Relaxed structures from a DFT study of Bi on S's site in free-standing monolayer 2H-MoS2

They can include metastable forms and reference structures, such as a clean host or a free molecule. Learned potentials proposed many of the starting structures, and made any amorphous part.

A slab (BiMo36S71, charge +2, net moment 1 μB), relaxed in HSE06:
108
Lattice="18.902 0 0 -9.451 16.3696 0 0 0 19" pbc="T T F"
S -0.011 1.822 7.532
S 3.163 1.841 7.565
S 6.306 1.829 7.611
S 9.45 1.824 7.616
S 12.596 1.825 7.611
S 15.738 1.833 7.573
S 1.591 4.531 7.594
S -1.596 4.555 7.566
S 4.726 4.556 7.635
S 7.87 4.555 7.626
S 11.015 4.553 7.616
S 14.159 4.555 7.604
S -3.159 7.281 7.604
S 0.007 7.273 7.617
S 3.159 7.257 7.643
S 6.298 7.276 7.641
S 9.44 7.279 7.63
S 12.589 7.281 7.613
S -4.73 10.003 7.61
S -1.57 10.001 7.61
S 1.589 9.995 7.628
S 4.735 9.998 7.646
S 7.872 10.003 7.639
S 11.016 10.002 7.622
S -6.304 12.72 7.604
S -3.144 12.726 7.602
S 0.012 12.728 7.616
S 3.166 12.727 7.63
S 6.32 12.733 7.643
S 9.442 12.725 7.63
S -7.886 15.435 7.56
S -4.715 15.455 7.592
S -1.566 15.461 7.605
S 1.582 15.46 7.615
S 4.734 15.458 7.624
S 7.895 15.455 7.596
Mo 0.046 0.045 9.085
Mo 3.131 0.007 9.115
Mo 6.304 0.002 9.149
Mo 15.778 0.03 9.144
Mo -1.567 2.733 9.093
Mo 1.546 2.667 9.082
Mo -0.016 5.423 9.138
Mo 15.743 5.456 9.146
Mo -4.725 13.637 9.146
Mo 9.454 0.001 9.161
Mo 12.607 0.008 9.163
Mo 4.72 2.724 9.163
Mo 7.874 2.731 9.169
Mo 11.026 2.733 9.165
Mo 14.177 2.738 9.152
Mo 3.141 5.43 9.189
Mo 6.302 5.456 9.186
Mo 9.447 5.458 9.175
Mo 12.591 5.463 9.161
Mo -1.579 8.179 9.157
Mo 1.578 8.173 9.177
Mo 4.726 8.176 9.196
Mo 7.873 8.185 9.189
Mo 11.023 8.187 9.172
Mo 14.172 8.184 9.159
Mo -3.149 10.911 9.155
Mo 0.004 10.907 9.165
Mo 3.156 10.91 9.184
Mo 6.308 10.916 9.195
Mo 9.452 10.91 9.182
Mo 12.599 10.912 9.163
Mo -7.873 13.644 9.155
Mo -1.573 13.641 9.154
Mo 1.584 13.643 9.168
Mo 4.738 13.646 9.18
Mo 7.895 13.66 9.188
S 3.115 1.787 10.677
S 6.299 1.809 10.709
S 9.452 1.817 10.713
S 12.606 1.826 10.709
S 15.783 1.831 10.687
S -1.573 4.529 10.684
S 1.507 4.466 10.689
S 4.727 4.532 10.727
S 7.88 4.541 10.728
S 11.026 4.548 10.718
S 14.168 4.555 10.701
S -3.154 7.272 10.703
S -0.01 7.25 10.699
S 3.14 7.259 10.735
S 6.303 7.271 10.742
S 9.455 7.274 10.728
S 12.601 7.277 10.715
S -4.723 10.004 10.707
S -1.577 9.998 10.707
S 1.571 9.998 10.723
S 4.726 10.003 10.74
S 7.882 10.004 10.74
S 11.034 10.003 10.723
S -6.292 12.735 10.704
S -3.151 12.734 10.7
S -0.001 12.732 10.709
S 3.154 12.738 10.725
S 6.312 12.748 10.735
S 9.468 12.734 10.722
S -7.861 15.491 10.677
S -4.739 15.466 10.678
S -1.577 15.459 10.703
S 1.58 15.465 10.712
S 4.745 15.481 10.704
S 7.919 15.555 10.693
Bi -0.05 1.826 11.468

A slab (BiMo36S71, charge -1), relaxed in r2SCAN+rVV10:
108
Lattice="19.0338 0 0 -9.5169 16.4837 0 0 0 19" pbc="T T F"
S 6.346 1.827 7.648
S 9.516 1.829 7.642
S 12.688 1.827 7.642
S 7.929 4.576 7.644
S 11.103 4.577 7.641
S 14.278 4.577 7.646
S -3.169 7.33 7.643
S 0.001 7.326 7.65
S 3.171 7.328 7.646
S 6.343 7.325 7.644
S 9.516 7.326 7.642
S 12.691 7.327 7.641
S -4.757 10.075 7.642
S -1.585 10.075 7.641
S 1.586 10.074 7.641
S 4.757 10.073 7.641
S 7.93 10.075 7.643
S 11.104 10.076 7.644
S -6.34 12.822 7.648
S -3.171 12.821 7.644
S -0.001 12.82 7.64
S 3.171 12.82 7.641
S 6.342 12.82 7.644
S -1.586 15.566 7.644
S 1.585 15.565 7.641
S 4.76 15.567 7.649
S 3.176 1.82 7.668
S 15.86 1.82 7.661
S -1.577 4.588 7.662
S 1.579 4.586 7.666
S 4.756 4.576 7.651
S 9.518 12.825 7.65
S -7.919 15.571 7.668
S -4.758 15.568 7.655
S 7.921 15.571 7.665
S 0.002 1.831 7.75
Mo 4.77 2.744 9.208
Mo 7.934 2.744 9.2
Mo 11.101 2.744 9.197
Mo 14.265 2.744 9.2
Mo 1.621 2.767 9.234
Mo 17.414 2.768 9.23
Mo -3.175 5.505 9.201
Mo 0 5.511 9.222
Mo 3.175 5.505 9.205
Mo 6.346 5.495 9.2
Mo 9.517 5.493 9.197
Mo 12.688 5.495 9.196
Mo -4.757 8.245 9.197
Mo -1.585 8.249 9.2
Mo 1.586 8.249 9.201
Mo 4.758 8.245 9.199
Mo 7.93 8.242 9.198
Mo 11.104 8.242 9.196
Mo -6.341 10.988 9.2
Mo -3.17 10.99 9.197
Mo 0.001 10.992 9.197
Mo 3.171 10.99 9.197
Mo 6.342 10.988 9.198
Mo 9.517 10.988 9.2
Mo -7.922 13.729 9.206
Mo -4.751 13.733 9.205
Mo -1.583 13.734 9.199
Mo 1.584 13.734 9.196
Mo 4.752 13.732 9.2
Mo 7.923 13.729 9.204
Mo 9.517 16.445 9.234
Mo -6.329 16.476 9.228
Mo -3.165 16.479 9.205
Mo 0.001 16.48 9.198
Mo 3.166 16.479 9.199
Mo 6.331 16.475 9.222
S 3.194 1.828 10.783
S 6.354 1.828 10.761
S 9.519 1.828 10.754
S 12.682 1.828 10.755
S 15.84 1.828 10.776
S -1.594 4.6 10.777
S 1.592 4.6 10.78
S 4.762 4.581 10.758
S 7.933 4.578 10.754
S 11.103 4.578 10.751
S 14.272 4.581 10.752
S -3.173 7.334 10.756
S 0 7.347 10.764
S 3.173 7.335 10.758
S 6.345 7.327 10.754
S 9.518 7.326 10.752
S 12.689 7.326 10.751
S -4.755 10.073 10.753
S -1.585 10.079 10.754
S 1.586 10.079 10.754
S 4.756 10.075 10.753
S 7.93 10.072 10.753
S 11.104 10.072 10.753
S -6.337 12.814 10.76
S -3.166 12.817 10.757
S 0.001 12.82 10.753
S 3.167 12.818 10.754
S 6.337 12.815 10.757
S 9.517 12.816 10.757
S -7.917 15.552 10.781
S -4.74 15.557 10.769
S -1.579 15.564 10.757
S 1.583 15.564 10.754
S 4.741 15.557 10.763
S 7.915 15.552 10.78
Bi -0.002 1.833 11.36

A slab (BiMo36S71, charge -1), relaxed in HSE06:
108
Lattice="18.902 0 0 -9.451 16.3696 0 0 0 19" pbc="T T F"
S 9.451 7.276 7.648
S 3.153 1.808 7.677
S 6.302 1.815 7.654
S 9.451 1.816 7.651
S 12.6 1.815 7.655
S 15.749 1.808 7.678
S 4.722 4.545 7.658
S 7.875 4.545 7.65
S 11.027 4.545 7.651
S 14.18 4.545 7.659
S -1.567 4.555 7.678
S 1.567 4.555 7.677
S -3.147 7.279 7.655
S 0 7.274 7.664
S 3.147 7.279 7.655
S 6.298 7.276 7.65
S 12.604 7.276 7.651
S -4.723 10.005 7.651
S -1.574 10.005 7.653
S 1.573 10.005 7.653
S 4.723 10.005 7.651
S 7.874 10.006 7.65
S 11.028 10.006 7.65
S -6.296 12.733 7.654
S -3.148 12.733 7.653
S 0 12.732 7.652
S 3.148 12.733 7.653
S 6.296 12.733 7.655
S 9.451 12.736 7.658
S -7.866 15.464 7.677
S -4.727 15.461 7.663
S -1.574 15.458 7.652
S 1.575 15.458 7.653
S 4.727 15.461 7.664
S 7.865 15.464 7.677
S 0 1.819 7.763
Mo 1.611 2.749 9.237
Mo 4.738 2.726 9.205
Mo 7.879 2.726 9.199
Mo 11.023 2.726 9.199
Mo 14.164 2.726 9.207
Mo 17.291 2.75 9.238
Mo -3.154 5.469 9.207
Mo 0 5.473 9.228
Mo 3.154 5.469 9.206
Mo 6.302 5.458 9.198
Mo 9.451 5.456 9.195
Mo 12.599 5.458 9.199
Mo -4.725 8.189 9.199
Mo -1.575 8.193 9.205
Mo 1.575 8.193 9.205
Mo 4.725 8.189 9.199
Mo 7.875 8.185 9.195
Mo 11.027 8.185 9.195
Mo -6.297 10.912 9.199
Mo -3.148 10.915 9.2
Mo 0 10.916 9.201
Mo 3.148 10.915 9.2
Mo 6.297 10.912 9.199
Mo 9.451 10.911 9.198
Mo -7.867 13.632 9.206
Mo -4.719 13.637 9.204
Mo -1.573 13.64 9.2
Mo 1.572 13.64 9.201
Mo 4.718 13.637 9.205
Mo 7.867 13.632 9.206
Mo 9.45 16.328 9.238
Mo -6.287 16.362 9.227
Mo -3.143 16.366 9.204
Mo 0 16.367 9.2
Mo 3.143 16.366 9.205
Mo 6.286 16.362 9.228
S 9.451 1.817 10.746
S 7.878 4.547 10.743
S 11.024 4.548 10.744
S 4.732 4.551 10.747
S 14.17 4.551 10.748
S 6.302 7.277 10.744
S 9.451 7.276 10.741
S 12.6 7.277 10.744
S -4.724 10.005 10.747
S 4.724 10.005 10.747
S 7.875 10.002 10.744
S 11.027 10.002 10.744
S -3.145 12.729 10.749
S 0 12.732 10.749
S 9.451 12.725 10.748
S -1.57 15.457 10.749
S 3.178 1.815 10.775
S 6.311 1.816 10.751
S 12.591 1.816 10.752
S 15.725 1.816 10.776
S -1.586 4.573 10.776
S 1.586 4.572 10.775
S -3.153 7.286 10.752
S 0 7.297 10.76
S 3.153 7.286 10.751
S -1.575 10.01 10.75
S 1.575 10.01 10.75
S -6.293 12.725 10.751
S 3.144 12.729 10.75
S 6.293 12.724 10.752
S -7.859 15.439 10.774
S -4.707 15.45 10.759
S 4.707 15.45 10.76
S 7.859 15.438 10.776
S 1.569 15.457 10.75
Bi 0 1.819 11.352

A slab (BiMo36S71, charge -2, net moment 1 μB), relaxed in r2SCAN+rVV10:
108
Lattice="19.0338 0 0 -9.5169 16.4837 0 0 0 19" pbc="T T F"
S 6.347 1.827 7.648
S 9.52 1.83 7.646
S 12.689 1.828 7.649
S 7.93 4.578 7.646
S 11.107 4.576 7.646
S 3.17 7.329 7.649
S 6.343 7.325 7.646
S 9.52 7.327 7.645
S 12.693 7.327 7.646
S -4.754 10.075 7.646
S -1.584 10.075 7.648
S 1.586 10.074 7.649
S 4.759 10.075 7.647
S 7.931 10.077 7.646
S 11.106 10.075 7.646
S -6.34 12.823 7.649
S -3.169 12.82 7.648
S 0.003 12.821 7.648
S 3.172 12.822 7.648
S 6.342 12.821 7.649
S -1.585 15.567 7.648
S 1.588 15.566 7.648
S 3.175 1.821 7.669
S 15.862 1.821 7.668
S -1.577 4.586 7.667
S 1.579 4.585 7.67
S 4.757 4.577 7.65
S 14.282 4.576 7.653
S -3.168 7.328 7.65
S 0.003 7.325 7.656
S 9.518 12.826 7.652
S -7.92 15.571 7.666
S -4.757 15.569 7.655
S 4.762 15.569 7.658
S 7.922 15.573 7.668
S 0.001 1.832 7.755
Mo 9.519 -0.001 9.2
Mo 12.686 -0.001 9.205
Mo 4.769 2.747 9.204
Mo 7.934 2.745 9.2
Mo 11.104 2.745 9.2
Mo 14.268 2.743 9.205
Mo 1.619 2.765 9.235
Mo 17.416 2.768 9.235
Mo -3.172 5.503 9.206
Mo -0.001 5.51 9.226
Mo 3.178 5.503 9.205
Mo 6.346 5.494 9.199
Mo 9.519 5.494 9.197
Mo 12.691 5.496 9.2
Mo -4.756 8.245 9.2
Mo -1.583 8.248 9.205
Mo 1.588 8.248 9.205
Mo 4.758 8.245 9.2
Mo 7.932 8.243 9.197
Mo 11.106 8.243 9.197
Mo -6.341 10.989 9.2
Mo -3.17 10.99 9.201
Mo 0.001 10.991 9.202
Mo 3.172 10.991 9.201
Mo 6.344 10.99 9.2
Mo 9.519 10.989 9.199
Mo -7.923 13.731 9.205
Mo -4.751 13.736 9.204
Mo -1.583 13.736 9.201
Mo 1.586 13.736 9.202
Mo 4.756 13.733 9.205
Mo 7.924 13.731 9.205
Mo 9.52 16.445 9.235
Mo -6.331 16.474 9.224
Mo -3.166 16.481 9.204
Mo 6.334 16.477 9.226
S 9.519 7.327 10.749
S 3.195 1.827 10.778
S 6.353 1.829 10.757
S 9.52 1.831 10.753
S 12.683 1.83 10.759
S 15.843 1.827 10.781
S -1.592 4.6 10.781
S 1.595 4.599 10.778
S 4.765 4.581 10.755
S 7.933 4.579 10.75
S 11.104 4.579 10.751
S 14.274 4.581 10.754
S -3.172 7.333 10.757
S 0.003 7.345 10.766
S 3.175 7.334 10.758
S 6.347 7.326 10.751
S 12.689 7.328 10.752
S -4.755 10.075 10.753
S -1.586 10.08 10.756
S 1.588 10.078 10.756
S 4.76 10.075 10.753
S 7.931 10.073 10.751
S 11.105 10.072 10.751
S -6.338 12.817 10.756
S -3.167 12.818 10.756
S 0.002 12.822 10.755
S 3.169 12.819 10.756
S 6.341 12.815 10.758
S 9.519 12.817 10.754
S -7.915 15.551 10.78
S -4.74 15.56 10.765
S -1.581 15.567 10.755
S 1.583 15.565 10.756
S 4.744 15.559 10.766
S 7.918 15.553 10.78
Bi 0.002 1.831 11.355

A slab (BiMo36S71, charge -2, net moment 1 μB), relaxed in r2SCAN+rVV10:
108
Lattice="19.0338 0 0 -9.5169 16.4837 0 0 0 19" pbc="T T F"
S 6.344 1.828 7.649
S 9.517 1.829 7.646
S 7.93 4.578 7.645
S 11.104 4.577 7.646
S -3.17 7.329 7.649
S 3.17 7.33 7.648
S 6.341 7.326 7.646
S 9.517 7.325 7.645
S 12.692 7.326 7.647
S -4.756 10.073 7.647
S -1.584 10.075 7.649
S 1.584 10.075 7.649
S 4.756 10.074 7.647
S 7.93 10.077 7.646
S 11.103 10.076 7.646
S -6.341 12.823 7.648
S -3.172 12.822 7.648
S 0 12.82 7.648
S 3.171 12.822 7.649
S 6.34 12.823 7.649
S -1.585 15.567 7.648
S 1.585 15.567 7.649
S 3.174 1.822 7.666
S 12.689 1.828 7.651
S 15.859 1.822 7.668
S -1.578 4.586 7.669
S 1.576 4.586 7.668
S 4.753 4.576 7.651
S 14.28 4.576 7.653
S 0 7.324 7.658
S 9.516 12.824 7.651
S -7.922 15.573 7.669
S -4.76 15.568 7.655
S 4.76 15.568 7.657
S 7.92 15.573 7.67
S -0.001 1.831 7.756
Mo 9.517 -0.001 9.201
Mo 4.766 2.745 9.204
Mo 7.932 2.746 9.199
Mo 11.101 2.746 9.201
Mo 14.268 2.744 9.207
Mo 1.62 2.765 9.234
Mo 17.413 2.766 9.236
Mo -3.173 5.505 9.206
Mo 0 5.509 9.226
Mo 3.173 5.505 9.204
Mo 6.345 5.494 9.199
Mo 9.517 5.494 9.197
Mo 12.689 5.494 9.2
Mo -4.757 8.244 9.201
Mo -1.587 8.248 9.206
Mo 1.587 8.248 9.206
Mo 4.756 8.244 9.2
Mo 7.93 8.242 9.197
Mo 11.104 8.242 9.197
Mo -6.342 10.989 9.2
Mo -3.171 10.99 9.201
Mo 0 10.991 9.202
Mo 3.17 10.99 9.201
Mo 6.341 10.99 9.2
Mo 9.517 10.99 9.199
Mo -7.926 13.729 9.205
Mo -4.754 13.734 9.204
Mo -1.585 13.736 9.202
Mo 1.584 13.736 9.202
Mo 4.753 13.734 9.206
Mo 7.925 13.729 9.205
Mo 9.517 16.448 9.235
Mo -6.331 16.478 9.224
Mo -3.168 16.479 9.204
Mo 3.168 16.479 9.206
Mo 6.33 16.479 9.226
S 9.517 7.325 10.749
S 3.195 1.828 10.78
S 6.35 1.829 10.756
S 9.516 1.83 10.753
S 12.682 1.83 10.758
S 15.839 1.828 10.782
S -1.592 4.599 10.781
S 1.593 4.599 10.779
S 4.761 4.581 10.753
S 7.932 4.58 10.751
S 11.1 4.58 10.752
S 14.272 4.581 10.755
S -3.175 7.334 10.759
S 0 7.344 10.766
S 3.175 7.334 10.758
S 6.344 7.327 10.75
S 12.689 7.328 10.751
S -4.758 10.073 10.753
S -1.586 10.079 10.757
S 1.585 10.079 10.757
S 4.757 10.073 10.754
S 7.931 10.073 10.751
S 11.102 10.073 10.75
S -6.339 12.816 10.757
S -3.17 12.819 10.756
S -0.001 12.82 10.756
S 3.169 12.819 10.757
S 6.338 12.816 10.758
S 9.517 12.816 10.755
S -7.916 15.552 10.778
S -4.743 15.558 10.765
S -1.581 15.567 10.756
S 1.58 15.566 10.757
S 4.742 15.558 10.767
S 7.917 15.552 10.779
Bi 0.001 1.831 11.355

A slab (BiMo36S71, charge +2, net moment 1 μB), relaxed in rev-vdW-DF2:
108
Lattice="19.0201 0 0 -9.5101 16.4719 0 0 0 19" pbc="T T F"
S -0.007 1.821 7.522
S -1.609 4.581 7.541
S -7.93 15.535 7.547
S 3.164 1.849 7.572
S 6.332 1.843 7.61
S 9.508 1.838 7.611
S 12.687 1.842 7.609
S 15.854 1.847 7.573
S 1.605 4.571 7.556
S 4.759 4.573 7.609
S 7.922 4.574 7.608
S 11.09 4.573 7.603
S 14.253 4.574 7.596
S -3.18 7.326 7.576
S 0.002 7.328 7.576
S 3.179 7.316 7.593
S 6.341 7.314 7.6
S 9.505 7.312 7.598
S 12.673 7.316 7.588
S -4.757 10.064 7.581
S -1.584 10.071 7.577
S 1.592 10.068 7.585
S 4.759 10.061 7.596
S 7.922 10.056 7.591
S 11.092 10.056 7.584
S -6.338 12.8 7.577
S -3.168 12.815 7.582
S 0.004 12.819 7.591
S 3.176 12.815 7.594
S 6.346 12.806 7.593
S 9.507 12.794 7.583
S 7.935 15.544 7.563
S -4.752 15.56 7.588
S -1.584 15.568 7.597
S 1.59 15.567 7.601
S 4.76 15.562 7.601
Mo 0.022 0.013 9.104
Mo 15.884 0.009 9.145
Mo 1.52 2.734 9.091
Mo -1.535 2.766 9.096
Mo -3.171 5.495 9.147
Mo -0.01 5.469 9.122
Mo -1.59 8.238 9.144
Mo -3.171 10.982 9.148
Mo -4.759 13.722 9.15
Mo 11.094 13.717 9.143
Mo -6.372 16.468 9.134
Mo 6.335 0.004 9.167
Mo 9.511 0.004 9.172
Mo 12.688 0.007 9.172
Mo 4.734 2.747 9.181
Mo 7.92 2.749 9.182
Mo 11.098 2.75 9.18
Mo 14.282 2.754 9.174
Mo 3.163 5.483 9.166
Mo 6.342 5.492 9.178
Mo 9.508 5.488 9.175
Mo 12.673 5.496 9.167
Mo 1.588 8.235 9.153
Mo 4.757 8.232 9.169
Mo 7.924 8.232 9.168
Mo 11.093 8.233 9.161
Mo 14.261 8.235 9.153
Mo 0.001 10.98 9.152
Mo 3.173 10.982 9.16
Mo 6.345 10.978 9.165
Mo 9.511 10.967 9.157
Mo 12.677 10.976 9.151
Mo -1.587 13.73 9.158
Mo 1.591 13.731 9.163
Mo 4.764 13.727 9.163
Mo 7.936 13.724 9.157
S 3.093 1.807 10.702
S 6.329 1.826 10.744
S 9.51 1.83 10.747
S 12.692 1.834 10.743
S 15.926 1.828 10.704
S -1.568 4.579 10.701
S 1.539 4.555 10.7
S 4.749 4.58 10.74
S 11.096 4.581 10.746
S 14.267 4.59 10.728
S -3.17 7.328 10.717
S -0.005 7.307 10.703
S 3.162 7.323 10.731
S 6.34 7.324 10.744
S 9.511 7.323 10.738
S 12.681 7.327 10.732
S -4.754 10.067 10.72
S -1.586 10.065 10.717
S 1.582 10.065 10.724
S 4.755 10.067 10.734
S 7.928 10.063 10.735
S 11.098 10.062 10.728
S -6.34 12.805 10.717
S -3.174 12.81 10.721
S -0.001 12.81 10.724
S 3.175 12.813 10.731
S 6.348 12.812 10.73
S 9.517 12.798 10.719
S -7.928 15.558 10.704
S -4.776 15.557 10.714
S -1.59 15.554 10.734
S 1.59 15.557 10.738
S 4.778 15.565 10.723
S 7.953 15.586 10.705
S 7.925 4.578 10.751
Bi -0.01 1.81 11.478

A slab (BiMo36S71, charge +1, net moment 2 μB), relaxed in rev-vdW-DF2:
108
Lattice="19.0201 0 0 -9.5101 16.4719 0 0 0 19" pbc="T T F"
S 0.001 1.831 7.575
S 3.173 1.84 7.567
S 6.341 1.836 7.584
S 9.51 1.834 7.584
S 12.679 1.836 7.583
S 15.848 1.841 7.566
S -1.594 4.575 7.568
S 1.594 4.574 7.568
S 4.759 4.578 7.588
S 7.926 4.577 7.586
S 11.094 4.577 7.585
S 14.261 4.579 7.586
S -3.175 7.319 7.583
S 0 7.319 7.584
S 3.175 7.319 7.585
S 6.342 7.32 7.586
S 9.51 7.32 7.586
S 12.678 7.321 7.585
S -4.758 10.064 7.584
S -1.587 10.064 7.581
S 1.587 10.064 7.581
S 4.758 10.064 7.584
S 7.926 10.063 7.584
S 11.094 10.064 7.583
S -6.344 12.808 7.581
S -3.172 12.811 7.58
S 0 12.811 7.58
S 3.172 12.81 7.58
S 6.344 12.808 7.581
S 9.51 12.806 7.584
S -7.931 15.55 7.566
S -4.757 15.558 7.582
S -1.586 15.559 7.58
S 1.585 15.559 7.58
S 4.757 15.558 7.581
S 7.932 15.551 7.565
Mo 0 0.011 9.12
Mo 3.157 0.009 9.141
Mo 6.339 0.003 9.149
Mo 9.51 0.001 9.15
Mo 12.681 0.003 9.148
Mo 15.864 0.008 9.14
Mo -1.576 2.741 9.122
Mo 1.577 2.741 9.122
Mo 0 5.475 9.143
Mo -3.171 10.98 9.149
Mo 0 10.979 9.148
Mo 3.171 10.981 9.15
Mo -4.758 13.726 9.148
Mo -1.587 13.727 9.147
Mo 1.587 13.728 9.147
Mo 4.758 13.726 9.148
Mo 7.928 13.727 9.149
Mo 11.093 13.727 9.149
Mo 4.754 2.747 9.153
Mo 7.925 2.748 9.155
Mo 11.095 2.748 9.154
Mo 14.267 2.747 9.151
Mo 3.171 5.489 9.153
Mo 6.344 5.493 9.156
Mo 9.51 5.491 9.155
Mo 12.676 5.493 9.155
Mo 15.849 5.489 9.152
Mo -1.588 8.234 9.15
Mo 1.587 8.234 9.151
Mo 4.757 8.235 9.155
Mo 7.925 8.236 9.155
Mo 11.094 8.236 9.154
Mo 14.263 8.235 9.154
Mo 6.342 10.98 9.153
Mo 9.51 10.977 9.153
Mo 12.678 10.98 9.152
S 3.152 1.823 10.712
S 6.34 1.829 10.721
S 9.51 1.829 10.721
S 12.681 1.829 10.719
S 15.868 1.823 10.711
S -1.57 4.564 10.712
S 1.57 4.564 10.713
S 4.759 4.578 10.721
S 7.927 4.576 10.725
S 11.094 4.576 10.724
S 14.261 4.578 10.719
S -3.17 7.321 10.721
S 0 7.315 10.712
S 3.17 7.322 10.721
S 6.342 7.323 10.725
S 9.51 7.321 10.723
S 12.678 7.322 10.724
S -4.755 10.067 10.72
S -1.585 10.066 10.717
S 1.585 10.066 10.718
S 4.755 10.068 10.721
S 7.925 10.065 10.723
S 11.095 10.065 10.723
S -6.34 12.812 10.718
S -3.171 12.812 10.716
S 0 12.812 10.714
S 3.171 12.813 10.716
S 6.34 12.812 10.718
S 9.51 12.807 10.717
S -7.928 15.576 10.709
S -4.761 15.56 10.71
S -1.586 15.557 10.717
S 1.587 15.557 10.716
S 4.762 15.56 10.709
S 7.928 15.576 10.709
Bi 0.001 1.831 11.435

A slab (BiMo36S71, net moment 1 μB), relaxed in rev-vdW-DF2:
108
Lattice="19.0201 0 0 -9.5101 16.4719 0 0 0 19" pbc="T T F"
S 3.183 1.829 7.593
S 6.347 1.83 7.593
S 9.509 1.829 7.593
S 12.672 1.828 7.595
S 15.838 1.829 7.605
S -1.587 4.579 7.615
S 1.578 4.563 7.623
S 4.751 4.58 7.61
S 7.921 4.58 7.6
S 11.089 4.579 7.596
S 14.259 4.581 7.599
S -3.171 7.324 7.603
S 0.001 7.311 7.619
S 3.168 7.313 7.618
S 6.336 7.325 7.611
S 9.504 7.327 7.604
S 12.676 7.327 7.6
S -4.756 10.067 7.6
S -1.581 10.062 7.604
S 1.589 10.059 7.612
S 4.757 10.066 7.616
S 7.922 10.072 7.613
S 11.09 10.072 7.605
S -6.34 12.809 7.6
S -3.166 12.807 7.596
S 0.006 12.805 7.601
S 3.176 12.808 7.609
S 6.347 12.817 7.617
S 9.506 12.818 7.615
S -7.922 15.553 7.597
S -4.749 15.553 7.595
S -1.58 15.552 7.592
S 1.587 15.552 7.597
S 4.759 15.557 7.61
S 7.932 15.569 7.618
S -0.007 1.839 7.657
Mo 0.032 0.005 9.169
Mo 3.18 0.001 9.167
Mo 12.675 0 9.168
Mo 15.84 0.017 9.184
Mo 1.616 2.71 9.175
Mo 4.767 2.74 9.166
Mo 7.928 2.745 9.163
Mo 11.089 2.746 9.162
Mo 14.248 2.749 9.164
Mo 17.397 2.751 9.19
Mo -0.013 5.486 9.191
Mo 3.168 5.483 9.186
Mo 6.341 5.491 9.174
Mo 9.507 5.493 9.167
Mo 12.672 5.495 9.165
Mo 15.839 5.497 9.17
Mo -4.758 8.239 9.169
Mo -1.587 8.237 9.175
Mo 1.584 8.233 9.184
Mo 4.754 8.235 9.184
Mo 7.923 8.239 9.177
Mo 11.092 8.24 9.17
Mo -6.339 10.982 9.17
Mo -3.168 10.98 9.168
Mo 0.001 10.979 9.173
Mo 3.171 10.98 9.18
Mo 6.341 10.985 9.184
Mo 9.51 10.985 9.179
Mo -7.917 13.727 9.173
Mo -4.749 13.723 9.164
Mo -1.582 13.724 9.163
Mo 1.586 13.725 9.17
Mo 4.756 13.728 9.18
Mo 7.928 13.736 9.187
Mo -3.161 16.469 9.16
Mo 0.001 16.47 9.162
S 3.199 1.81 10.748
S 6.351 1.824 10.732
S 9.509 1.828 10.73
S 12.668 1.832 10.733
S 1.571 4.549 10.748
S 4.762 4.568 10.742
S 7.928 4.572 10.736
S 11.09 4.576 10.732
S 14.251 4.58 10.733
S -3.177 7.326 10.74
S -0.005 7.325 10.749
S 6.342 7.319 10.746
S 9.51 7.321 10.739
S 12.676 7.323 10.736
S -4.754 10.068 10.737
S -1.587 10.068 10.74
S 1.583 10.067 10.747
S 7.927 10.068 10.748
S 11.098 10.067 10.741
S -6.331 12.811 10.738
S -3.165 12.811 10.733
S -0.001 12.812 10.737
S 3.167 12.813 10.744
S 9.517 12.815 10.746
S -7.899 15.563 10.745
S -4.742 15.552 10.73
S -1.581 15.554 10.73
S 1.581 15.557 10.735
S 4.745 15.56 10.743
S 7.932 15.592 10.744
S 15.815 1.835 10.755
S -1.604 4.584 10.756
S 3.168 7.316 10.752
S 4.755 10.067 10.75
S 6.34 12.818 10.751
Bi -0.021 1.852 11.408
